Relaxed point defects in Ba2SnO4 (I4/mmm)

Each is one defect in a periodic cell, named by the atoms that it adds and removes. Nearby atoms may have rearranged, and its site needn't be the most stable one. Unless it was free, the lattice is the bulk crystal's, which may come from another functional.

One O vacancy (Ba18O35Sn9, charge +2), loosely relaxed in r2SCAN+rVV10:
62
Lattice="-6.2109 -6.2109 -6.6358 -6.2109 6.2109 -6.6358 6.2109 -6.2109 -6.6358" pbc="T T T"
O -4.163 -4.17 -15.354
Ba -2.063 -6.216 -15.22
Ba -6.207 -2.071 -15.22
Ba -2.099 -2.104 -15.238
O -2.067 -8.29 -13.292
Sn 0.003 -8.289 -13.262
O -4.159 -6.214 -13.289
O -6.207 -4.166 -13.287
Sn -4.138 -4.145 -13.291
O -2.066 -4.139 -13.293
Sn 0.004 -4.14 -13.263
O -8.283 -2.074 -13.292
O -4.131 -2.074 -13.292
Sn -8.281 -0.004 -13.263
Sn -4.133 -0.003 -13.262
O 0.003 -10.434 -13.063
O 0.003 -1.994 -13.069
O -10.427 -0.003 -13.068
O -1.988 -0.003 -13.063
Ba -2.066 -6.215 -11.333
Ba -2.158 -2.165 -11.323
Ba -6.206 -2.071 -11.333
O 0.004 -8.25 -11.214
O 0.003 -4.176 -11.214
O -4.115 -4.124 -11.227
O -8.245 -0.003 -11.214
O -4.172 -0.002 -11.213
O -2.188 -6.215 -8.675
O 2.195 -6.214 -8.675
O -6.209 -2.195 -8.674
O -2.04 -2.047 -8.719
O 2.046 -2.046 -8.72
O -2.041 2.041 -8.718
O -6.207 2.187 -8.675
Ba -4.106 -4.112 -8.602
Ba 0.004 -4.147 -8.585
Ba 4.112 -4.112 -8.602
Ba -4.14 -0.004 -8.584
Ba -4.106 4.105 -8.602
Ba 0.002 -0.003 -8.538
O 0.004 -6.214 -6.697
O -2.072 -4.144 -6.657
O 2.079 -4.143 -6.656
O -4.137 -2.08 -6.657
Sn -2.066 -2.072 -6.656
O 0.003 -2.052 -6.653
Sn 2.072 -2.072 -6.657
O -6.208 -0.004 -6.696
O -2.046 -0.003 -6.652
O -4.137 2.073 -6.657
Sn -2.065 2.065 -6.656
Ba -4.045 -4.053 -4.687
Ba 0.003 -4.146 -4.697
Ba 4.053 -4.052 -4.686
Ba -4.139 -0.003 -4.698
Ba 0.003 -0.003 -4.725
Ba -4.048 4.047 -4.687
O -2.089 -2.095 -4.592
O 2.094 -2.094 -4.593
O -2.09 2.09 -4.592
O 0.001 -0.001 -2.165
Sn 0.003 -0.003 -0.193

One Ba vacancy (Ba17O36Sn9, charge -2), relaxed in r2SCAN+rVV10:
62
Lattice="-6.2109 -6.2109 -6.6358 -6.2109 6.2109 -6.6358 6.2109 -6.2109 -6.6358" pbc="T T T"
O -3.997 -8.422 -15.338
O -3.997 -4 -15.338
Ba -2.108 -6.212 -15.21
Ba -6.21 -2.11 -15.21
Ba -2.075 -2.077 -15.231
Sn 0 -8.284 -13.265
O -4.055 -6.212 -13.255
Sn -4.155 -4.156 -13.306
O -6.211 -4.055 -13.254
Sn 0 -4.14 -13.265
Sn -8.283 -0.002 -13.265
Sn -4.139 -0.001 -13.265
O -2.06 -8.292 -13.229
O 0 -6.212 -13.244
O -2.06 -4.132 -13.229
O -8.29 -2.061 -13.23
O -4.131 -2.061 -13.229
O -6.211 -0.002 -13.242
Ba -2.082 -6.212 -11.328
Ba -6.21 -2.085 -11.327
Ba -2.013 -2.014 -11.291
O -0.001 -0.002 -11.313
O 0 -8.311 -11.193
O -4.16 -4.162 -11.224
O 0 -4.113 -11.193
O -8.31 -0.001 -11.193
O -4.11 0 -11.193
O -2.032 -6.213 -8.698
O 2.032 -6.213 -8.698
O -2.213 -2.212 -8.703
O -6.21 -2.034 -8.698
O -6.211 2.032 -8.698
O -2.213 2.212 -8.702
Ba -4.135 -4.136 -8.594
Ba -0.001 -4.107 -8.574
Ba 4.136 -4.137 -8.594
Ba -4.103 -0.001 -8.575
Ba -4.136 4.133 -8.594
O -4.133 -6.212 -6.69
O 4.133 -6.212 -6.691
O -6.211 -4.134 -6.691
Sn -2.055 -2.057 -6.671
Sn 2.056 -2.057 -6.671
Sn -2.056 2.054 -6.671
O -6.211 4.132 -6.689
O -2.079 -4.153 -6.594
O 2.08 -4.153 -6.596
O 0 -2.159 -6.622
O -4.15 -2.081 -6.592
O -2.157 -0.002 -6.621
O -4.151 2.079 -6.593
Ba -0.001 -0.002 -4.795
Ba -4.199 -4.201 -4.654
Ba 4.198 -4.199 -4.655
Ba 0 -4.129 -4.692
Ba -4.127 -0.002 -4.692
Ba -4.197 4.198 -4.656
O -2.048 -2.051 -4.589
O 2.049 -2.052 -4.589
O -2.051 2.05 -4.589
O 0.001 -0.002 -2.114
Sn 0 -0.002 -0.058

One Sn vacancy (Ba18O36Sn8, charge -4), relaxed in r2SCAN+rVV10:
62
Lattice="-6.2109 -6.2109 -6.6358 -6.2109 6.2109 -6.6358 6.2109 -6.2109 -6.6358" pbc="T T T"
O -6.21 -6.209 -17.48
O -4.153 -4.152 -15.333
Ba -2.085 -6.211 -15.231
Ba -6.21 -2.085 -15.231
Ba -1.897 -10.523 -15.14
Ba -1.9 -1.901 -15.14
O -2.074 -8.249 -13.272
O -4.091 -6.212 -13.273
O -2.075 -4.173 -13.271
O -6.211 -4.092 -13.271
Sn -4.119 -4.12 -13.271
O -8.251 -2.075 -13.274
O -4.172 -2.075 -13.27
O -6.211 -0.001 -13.269
Sn -4.161 -0.001 -13.271
Ba -1.895 -1.899 -11.403
Ba -2.085 -6.21 -11.313
Ba -6.213 -2.086 -11.313
O -0.001 -8.206 -11.182
O -4.153 -4.152 -11.209
O 0.001 -4.215 -11.182
O -8.209 -0.001 -11.182
O -4.214 0 -11.181
O -1.995 -6.21 -8.726
O 1.997 -6.213 -8.725
O -2.059 -2.06 -8.697
O 2.058 -2.06 -8.699
O -6.209 -1.997 -8.726
O -6.213 1.996 -8.726
O -2.058 2.058 -8.699
Ba -0.001 -4.127 -8.594
Ba -4.125 -0.001 -8.595
Ba -4.314 -4.312 -8.505
Ba -4.315 4.313 -8.505
Ba 0 -0.001 -8.445
O -4.025 -6.211 -6.638
Sn -2.05 -6.211 -6.636
O 4.025 -6.212 -6.636
O -2.039 -4.137 -6.633
O 2.04 -4.137 -6.637
O -6.211 -4.024 -6.635
Sn -2.092 -2.093 -6.635
O 0 -2.121 -6.636
Sn 2.092 -2.093 -6.637
Sn -6.211 -2.049 -6.636
O -4.136 -2.038 -6.635
O -6.211 0 -6.638
O -2.119 0 -6.635
Sn -6.211 2.049 -6.636
O -4.137 2.037 -6.637
Sn -2.092 2.092 -6.636
O -6.21 4.024 -6.636
Ba -4.313 -4.314 -4.767
Ba 4.312 -4.313 -4.767
Ba 0.001 -0.001 -4.826
Ba -4.31 4.311 -4.767
Ba 0.002 -4.126 -4.677
Ba -4.126 -0.001 -4.677
O -2.056 -2.057 -4.573
O 2.059 -2.059 -4.574
O -2.062 2.061 -4.573
O -0.002 0.001 -2.427

One interstitial O atom (Ba18O37Sn9, charge -2), loosely relaxed in r2SCAN+rVV10:
64
Lattice="-6.2109 -6.2109 -6.6358 -6.2109 6.2109 -6.6358 6.2109 -6.2109 -6.6358" pbc="T T T"
O -6.192 -6.2 -17.846
O -4.127 -8.264 -15.337
O -4.064 -4.141 -15.345
Ba -6.212 -6.206 -15.225
Ba -2.07 -6.2 -15.198
Ba -10.346 -2.072 -15.224
Ba -6.214 -2.075 -15.224
Ba -2.07 -2.083 -15.197
O -6.235 -4.142 -13.427
O -2.07 -8.319 -13.31
O -4.137 -6.216 -13.281
Sn -4.162 -4.142 -13.282
O -4.136 -2.067 -13.281
O -10.355 0.002 -13.267
Sn -8.281 -0.024 -13.268
O -6.207 0.002 -13.267
O -0.037 -10.352 -13.237
O -2.07 -4.142 -13.207
O -8.281 -2.097 -13.121
Ba -6.213 -6.207 -11.323
Ba -2.069 -6.178 -11.253
O -4.512 -4.142 -11.29
O 0.374 -4.14 -11.29
Ba -6.214 -2.076 -11.324
Ba -2.07 -2.106 -11.254
O 0.02 -8.295 -11.21
O -4.161 0.012 -11.209
O -8.281 0.075 -11.205
O -2.07 -4.141 -9.954
O 2.083 -6.232 -8.702
Ba -4.109 -4.142 -8.658
Ba -0.032 -4.143 -8.658
O -6.225 -2.051 -8.702
O -6.283 2.069 -8.708
O -2.071 2.068 -8.72
O -2.069 -6.586 -8.624
Ba 4.141 -4.142 -8.581
O -2.068 -1.696 -8.624
Ba -4.137 0 -8.588
O -4.115 2.069 -6.791
O 4.141 -6.175 -6.675
O -2.07 -4.142 -6.703
Sn 2.073 -6.209 -6.638
O 2.106 -4.142 -6.601
Sn -6.214 -2.074 -6.638
O -4.144 -2.075 -6.632
O 0.004 -2.074 -6.632
Sn 2.073 -2.075 -6.637
Sn -2.07 -2.049 -6.632
O -6.214 -0.005 -6.645
Sn -6.188 2.069 -6.645
Sn -2.069 2.069 -6.638
O -6.214 4.144 -6.647
O -2.07 0.024 -6.485
Ba -4.132 -4.141 -4.714
Ba -0.01 -4.141 -4.716
Ba 4.14 -4.141 -4.695
Ba -4.139 0.001 -4.688
Ba -4.137 4.138 -4.688
O -2.07 -2.145 -4.568
O 2.049 -2.082 -4.573
O -2.072 2.069 -4.555
O -0.013 -0.021 -2.067
Sn -0.003 0.002 -0.003

One interstitial Ba atom (Ba19O36Sn9, charge +2), loosely relaxed in r2SCAN+rVV10:
64
Lattice="-6.2109 -6.2109 -6.6358 -6.2109 6.2109 -6.6358 6.2109 -6.2109 -6.6358" pbc="T T T"
O -6.191 -6.165 -17.873
O -4.095 -8.266 -15.353
Ba -2.07 -6.196 -15.264
O -3.988 -4.142 -15.274
Ba -2.07 -2.088 -15.267
Ba -6.184 -6.171 -15.218
Ba -6.18 -2.112 -15.217
O -2.07 -8.365 -13.351
O -4.11 -6.219 -13.254
O -0.03 -6.219 -13.254
O -6.191 -4.141 -13.321
O -8.281 -2.052 -13.272
O -4.109 -2.064 -13.252
O -0.031 -2.064 -13.253
O -0.078 -10.353 -13.239
Sn -4.115 -4.142 -13.21
Sn -0.025 -4.142 -13.212
O -2.07 -4.142 -12.829
Ba -2.07 -6.722 -11.45
Ba -10.313 -2.046 -11.37
Ba -6.248 -2.047 -11.37
Ba -2.069 -1.565 -11.444
O -8.28 0.146 -11.313
O 0.02 -8.33 -11.237
O -4.161 0.046 -11.238
O -4.341 -4.143 -11.144
O 0.206 -4.141 -11.146
Ba -2.065 -4.136 -9.976
O -2.071 -6.411 -8.809
O -2.07 -1.868 -8.808
O 2.115 -6.23 -8.718
O -6.257 -2.054 -8.718
O -2.069 2.07 -8.713
Ba 4.142 -4.142 -8.624
Ba -4.167 0.039 -8.583
O -6.363 2.068 -8.639
Ba -4.172 4.098 -8.581
Ba -4.638 -4.141 -8.5
Ba 0.492 -4.141 -8.504
O -2.07 -4.141 -7.113
O -4.147 -6.186 -6.7
Sn -2.07 -6.186 -6.741
O 0.007 -6.187 -6.701
Sn 2.062 -6.22 -6.661
O 4.141 -6.131 -6.715
Sn -6.202 -2.064 -6.66
O -4.148 -2.097 -6.7
Sn -2.07 -2.096 -6.741
O 0.008 -2.096 -6.7
Sn 2.063 -2.063 -6.66
O -4.159 2.069 -6.686
Sn -2.07 2.069 -6.66
O 2.148 -4.142 -6.605
O -2.07 -0.019 -6.634
Ba -4.121 -4.141 -4.69
Ba -0.019 -4.141 -4.69
Ba 4.141 -4.144 -4.696
O -2.07 -2.218 -4.678
Ba -4.101 -0.026 -4.733
Ba -0.038 -0.025 -4.734
O 2.05 -2.118 -4.601
O -2.071 2.071 -4.608
O -0.044 -0.02 -2.082
Sn 0.009 -0.009 -0.025

One interstitial Sn atom (Ba18O36Sn10, charge +4), loosely relaxed in r2SCAN+rVV10:
64
Lattice="-6.2109 -6.2109 -6.6358 -6.2109 6.2109 -6.6358 6.2109 -6.2109 -6.6358" pbc="T T T"
O -6.149 -6.14 -17.899
O -4.145 -8.246 -15.359
Ba -2.069 -2.035 -15.25
Ba -6.117 -6.167 -15.23
Ba -2.071 -6.249 -15.249
O -3.98 -4.142 -15.244
Ba -6.114 -2.118 -15.228
O -8.28 -2.006 -13.518
O -2.07 -8.409 -13.377
O -0.009 -10.352 -13.264
O -4.085 -6.209 -13.206
O -0.054 -6.209 -13.206
O -6.151 -4.141 -13.234
Sn -4.091 -4.142 -13.204
Sn -0.047 -4.142 -13.209
O -4.084 -2.075 -13.205
O -0.055 -2.074 -13.207
O -2.068 -4.142 -12.671
Ba -2.07 -6.846 -11.403
Ba -2.068 -1.438 -11.397
O 0.06 -8.354 -11.262
O -8.28 -4.14 -11.324
Ba -10.319 -2.047 -11.346
Ba -6.243 -2.047 -11.345
O -4.202 0.07 -11.263
O -8.281 -0.078 -11.227
O -4.028 -4.142 -11.03
O -0.106 -4.141 -11.037
Sn -2.065 -4.137 -10.417
O -2.073 -5.682 -9.061
O -2.074 -2.596 -9.058
O 2.065 -6.251 -8.723
Ba 4.144 -4.143 -8.658
O -6.206 -2.032 -8.724
O -2.069 2.069 -8.738
Ba -4.235 0.045 -8.594
O -6.373 2.067 -8.612
Ba -4.24 4.09 -8.589
Ba -4.402 -4.139 -8.429
Ba 0.249 -4.14 -8.442
O -2.07 -0.065 -6.878
Sn -6.185 -6.199 -6.689
O -4.101 -6.235 -6.735
O -0.039 -6.234 -6.736
Sn 2.046 -6.2 -6.688
O 4.141 -6.087 -6.742
Sn -6.184 -2.083 -6.689
Sn 2.046 -2.082 -6.688
O -4.101 -2.046 -6.734
O -0.038 -2.048 -6.734
Sn -2.069 2.07 -6.711
Sn -2.07 -6.18 -6.629
O -2.071 -4.142 -6.558
O 2.078 -4.141 -6.63
Sn -2.07 -2.103 -6.63
O -4.197 2.068 -6.599
Ba -4.133 -4.141 -4.65
Ba 4.142 -4.148 -4.734
Ba -4.108 -0.025 -4.709
Ba -0.03 -0.022 -4.709
Ba -0.009 -4.144 -4.65
O 2.011 -2.144 -4.626
O -2.069 -1.995 -4.593
O 0.007 -0.041 -2.088

One interstitial Sn atom (Ba18O36Sn10, charge +2), loosely relaxed in r2SCAN+rVV10:
64
Lattice="-6.2109 -6.2109 -6.6358 -6.2109 6.2109 -6.6358 6.2109 -6.2109 -6.6358" pbc="T T T"
O -6.189 -6.108 -17.889
O -4.16 -8.249 -15.37
O -8.281 -4.14 -15.378
O -3.959 -4.143 -15.272
Ba -6.172 -6.182 -15.211
Ba -2.07 -6.236 -15.246
Ba -6.172 -2.1 -15.21
Ba -2.07 -2.049 -15.247
O -2.07 -8.395 -13.369
O -6.183 -4.142 -13.326
O -8.281 -2.078 -13.308
O -4.078 -6.223 -13.221
O -0.062 -6.223 -13.221
Sn -4.13 -4.141 -13.242
Sn -0.011 -4.141 -13.242
O -4.079 -2.06 -13.226
O -0.061 -2.059 -13.227
O -2.07 -4.139 -12.78
Ba -10.325 -2.056 -11.351
Ba -6.236 -2.057 -11.351
O 0.024 -8.387 -11.252
Ba -2.069 -6.884 -11.308
Ba -2.069 -1.403 -11.313
O -8.281 0.007 -11.25
O -4.162 0.103 -11.253
O -4.252 -4.136 -11.17
O 0.114 -4.135 -11.171
Sn -2.07 -4.141 -10.631
O -2.072 -6.31 -8.755
O -2.07 -1.984 -8.76
O 2.05 -6.244 -8.736
Ba 4.143 -4.142 -8.652
O -6.19 -2.037 -8.735
Ba -4.179 0.028 -8.575
O -6.393 2.068 -8.637
Ba -4.178 4.11 -8.573
Ba -4.292 -4.141 -8.48
Ba 0.149 -4.142 -8.484
Sn -6.185 -6.197 -6.694
O -4.136 -6.226 -6.665
Sn -2.07 -6.218 -6.683
O -0.004 -6.226 -6.666
Sn 2.045 -6.198 -6.694
O 4.141 -6.1 -6.735
O -6.211 -4.141 -6.689
O -2.07 -4.142 -6.723
O 2.07 -4.141 -6.689
Sn -6.184 -2.085 -6.693
O -4.135 -2.056 -6.667
Sn -2.07 -2.067 -6.685
O -0.004 -2.057 -6.668
Sn 2.046 -2.085 -6.693
O -2.07 0.004 -6.68
O -4.168 2.069 -6.69
Sn -2.07 2.069 -6.68
Ba -4.107 -4.141 -4.688
Ba -0.033 -4.142 -4.689
Ba 4.141 -4.144 -4.742
Ba -4.116 -0.016 -4.716
Ba -0.025 -0.015 -4.716
O 2.047 -2.176 -4.616
O -2.069 -2.076 -4.616
O -2.07 2.065 -4.631
O 0.022 -0.033 -2.1

Ba in place of one Sn atom (Ba19O36Sn8, charge -2), loosely relaxed in r2SCAN+rVV10:
63
Lattice="-6.2109 -6.2109 -6.6358 -6.2109 6.2109 -6.6358 6.2109 -6.2109 -6.6358" pbc="T T T"
O -4.109 -4.118 -15.344
Ba -2.077 -6.216 -15.237
Ba -6.208 -2.092 -15.238
Ba -2.057 -2.053 -15.212
O -2.083 -8.238 -13.272
O -4.104 -6.215 -13.268
O 0.006 -6.215 -13.254
O -2.081 -4.191 -13.273
O -6.207 -4.123 -13.267
Sn -4.127 -4.138 -13.272
O -8.234 -2.091 -13.271
O -4.184 -2.093 -13.272
O -6.207 -0.007 -13.263
Ba 0.011 -0.01 -13.243
Ba -2.078 -6.215 -11.309
Ba -6.206 -2.089 -11.307
Ba -2.059 -2.059 -11.331
O 0.008 -8.189 -11.178
O 0.007 -4.229 -11.181
O -8.318 -4.103 -11.204
O -4.107 -4.116 -11.202
O -8.187 -0.009 -11.178
O -4.237 -0.006 -11.179
O -0.098 0.05 -10.766
O -1.953 -6.218 -8.736
O 1.956 -6.22 -8.735
O -2.095 -2.107 -8.705
O 2.094 -2.094 -8.711
O -6.205 -1.953 -8.734
O -6.203 1.941 -8.737
O -2.105 2.105 -8.702
Ba -4.157 -4.155 -8.577
Ba 4.164 -4.165 -8.577
Ba 0.003 -4.132 -8.602
Ba -4.121 -0.007 -8.601
Ba -4.144 4.145 -8.577
Ba 0.007 -0.007 -8.427
O -3.878 -6.216 -6.656
O 3.888 -6.218 -6.654
O -6.204 -3.889 -6.656
O -6.203 3.878 -6.673
Sn -1.965 -6.215 -6.639
Sn 1.975 -6.215 -6.64
O -2.02 -4.13 -6.635
O 2.026 -4.128 -6.639
Sn -2.074 -2.085 -6.636
O 0.004 -2.105 -6.633
Sn 2.083 -2.084 -6.638
Sn -6.208 -1.975 -6.638
O -4.12 -2.027 -6.634
O -2.088 -0.005 -6.631
Sn -6.208 1.965 -6.641
O -4.121 2.019 -6.635
Sn -2.075 2.073 -6.636
Ba 0.007 -0.007 -4.827
Ba 4.157 -4.161 -4.693
Ba -4.15 -4.148 -4.697
Ba 0.005 -4.136 -4.673
Ba -4.122 -0.004 -4.672
Ba -4.141 4.136 -4.699
O -2.098 -2.11 -4.565
O 2.094 -2.097 -4.564
O -0.062 0.06 -2.478

Sn in place of one Ba atom (Ba17O36Sn10, charge +2), loosely relaxed in r2SCAN+rVV10:
63
Lattice="-6.2109 -6.2109 -6.6358 -6.2109 6.2109 -6.6358 6.2109 -6.2109 -6.6358" pbc="T T T"
O -6.208 -6.206 -16.653
O -3.948 -8.469 -15.341
O -3.945 -3.948 -15.339
Ba -2.051 -6.212 -15.222
Ba -6.211 -2.052 -15.222
Ba -2.07 -2.07 -15.239
O -6.211 -4.351 -13.654
O -4.351 -6.21 -13.65
Sn -4.102 -4.101 -13.325
Sn 0 -8.278 -13.229
O -2.064 -8.244 -13.185
O -2.064 -4.179 -13.184
Sn 0 -4.144 -13.23
O -8.243 -2.064 -13.184
O -4.179 -2.064 -13.184
Sn -8.278 0 -13.23
Sn -4.144 0 -13.23
O 0 -10.417 -13.117
O 0 -2.004 -13.119
O -10.416 0 -13.119
O -2.005 0 -13.119
Ba -2.066 -6.211 -11.295
O -8.167 -4.253 -11.298
O -4.255 -4.253 -11.297
Ba -6.211 -2.064 -11.294
O 0.002 -8.246 -11.179
O 0.001 -4.172 -11.179
Ba -2.044 -2.043 -11.245
O -8.247 0.004 -11.179
O -4.174 0.004 -11.179
O -6.21 -6.207 -8.783
O -2.26 -2.258 -8.706
O -2.262 2.263 -8.705
O -2.164 -6.213 -8.647
O 2.163 -6.213 -8.648
Ba 0 -4.161 -8.587
Ba -4.138 -4.14 -8.602
Ba 4.138 -4.139 -8.602
O -6.211 -2.165 -8.646
Ba -4.16 0 -8.586
O -6.212 2.162 -8.646
Ba -4.141 4.139 -8.603
Sn 0 -0.001 -8.072
O 0 -1.859 -7.018
O -1.86 0.001 -7.014
O 0 -6.211 -6.667
Sn -2.109 -2.109 -6.69
Sn 2.11 -2.109 -6.689
O -6.211 0 -6.665
Sn -2.109 2.11 -6.69
O -2.031 -4.147 -6.555
O 2.03 -4.146 -6.555
O -4.147 -2.032 -6.552
O -4.147 2.03 -6.551
Ba 0 -4.144 -4.658
O -1.957 -1.957 -4.664
O 1.957 -1.957 -4.663
Ba -4.145 0 -4.658
Ba 0 -0.001 -4.691
Ba -4.168 -4.169 -4.606
Ba 4.167 -4.168 -4.607
Ba -4.167 4.167 -4.608
Sn 0 0.001 -0.168
